Relaxed structures from a DFT study of the gas-phase ligand exchange NbF5 + Al(CH3)2Cl → NbClF4 + Al(CH3)2F

They can include metastable forms and fragments. Learned potentials proposed many of the starting structures.

The products' complex (1 Al, 2 C, 1 Cl, 5 F, 6 H and 1 Nb atoms, singlet), relaxed in ωB97X-D3(BJ):
16
pbc="F F F"
Nb -1.125 1.373 -1.46
F 0.677 0.442 -1.064
F -1.564 -0.255 -2.234
F -2.855 1.94 -1.338
F -1.308 0.277 0.308
F -0.47 2.672 -0.308
Al 0.359 -0.474 0.519
C 0.253 -2.365 0.121
H -0.198 -2.931 0.954
H -0.357 -2.555 -0.777
H 1.252 -2.799 -0.057
C 1.29 0.438 1.949
H 1.154 1.531 1.887
H 0.931 0.114 2.94
H 2.375 0.237 1.918
Cl -0.413 2.354 -3.358

An intermediate (1 Al, 2 C, 1 Cl, 5 F, 6 H and 1 Nb atoms, singlet), relaxed in ωB97X-D3(BJ):
16
pbc="F F F"
Nb 0.465 -1.954 1.328
F 2.085 -1.082 1.578
F 0.077 -2.032 3.116
F 1.192 -3.606 1.049
F -1.253 -2.417 0.797
F -0.275 -0.025 1.198
Al -0.154 0.675 -0.495
C 1.259 1.997 -0.499
H 2.145 1.633 0.048
H 0.938 2.94 -0.026
H 1.58 2.241 -1.526
C -1.935 0.739 -1.248
H -1.907 0.871 -2.343
H -2.523 1.576 -0.835
H -2.489 -0.192 -1.041
Cl 0.794 -1.364 -1.101

The reactants' complex (1 Al, 2 C, 1 Cl, 5 F, 6 H and 1 Nb atoms, singlet), relaxed in ωB97X-D3(BJ):
16
pbc="F F F"
Nb 0.593 -0.825 1.694
F 1.582 0.694 2.09
F -0.231 -0.852 3.337
F 1.903 -2.085 1.959
F 1.496 -0.76 -0.202
F -0.685 -1.934 0.92
Al 0.526 0.521 -0.97
C -0.786 0.782 0.667
H -0.647 1.85 0.411
H -1.011 0.873 1.748
H -1.707 0.405 0.199
C -0.531 -0.126 -2.447
H -1.291 0.614 -2.75
H -1.054 -1.062 -2.189
H 0.099 -0.323 -3.33
Cl 1.744 2.229 -1.136
